Relaxed crystal structures

PdBi2 (I4/mmm), relaxed in PBE:
{"group": "I4/mmm", "cell": {"a": 3.42, "c": 13.08}, "sites": [["Bi", "4e", 0, 0, 0.3645], ["Pd", "2a", 0, 0, 0]]}

K2Au (I4/mmm), relaxed in r2SCAN+rVV10:
{"group": "I4/mmm", "cell": {"a": 3.974, "c": 15.784}, "sites": [["K", "4e", 0, 0, 0.3812], ["Au", "2a", 0, 0, 0]]}

Na2Au (I4/mmm), relaxed in PBE:
{"group": "I4/mmm", "cell": {"a": 3.853, "c": 9.876}, "sites": [["Na", "4e", 0, 0, 0.3486], ["Au", "2a", 0, 0, 0]]}

Sr2Au (I4/mmm), relaxed in PBE:
{"group": "I4/mmm", "cell": {"a": 3.921, "c": 14.201}, "sites": [["Sr", "4e", 0, 0, 0.3711], ["Au", "2a", 0, 0, 0]]}

Sr2Pd (I4/mmm), relaxed in PBE:
{"group": "I4/mmm", "cell": {"a": 3.827, "c": 14.375}, "sites": [["Sr", "4e", 0, 0, 0.3752], ["Pd", "2a", 0, 0, 0]]}

PdHg2 (I4/mmm), relaxed in r2SCAN+rVV10:
{"group": "I4/mmm", "cell": {"a": 3.044, "c": 12.324}, "sites": [["Hg", "4e", 0, 0, 0.3483], ["Pd", "2a", 0, 0, 0]]}

Sr2Ag (I4/mmm), relaxed in r2SCAN+rVV10:
{"group": "I4/mmm", "cell": {"a": 3.932, "c": 14.329}, "sites": [["Sr", "4e", 0, 0, 0.3683], ["Ag", "2a", 0, 0, 0]]}

Sr2Ag (I4/mmm), relaxed in vdW-DF-cx:
{"group": "I4/mmm", "cell": {"a": 3.912, "c": 14.022}, "sites": [["Sr", "4e", 0, 0, 0.3667], ["Ag", "2a", 0, 0, 0]]}

Sr2Hg (I4/mmm), relaxed in r2SCAN+rVV10:
{"group": "I4/mmm", "cell": {"a": 3.992, "c": 14.328}, "sites": [["Sr", "4e", 0, 0, 0.3683], ["Hg", "2a", 0, 0, 0]]}
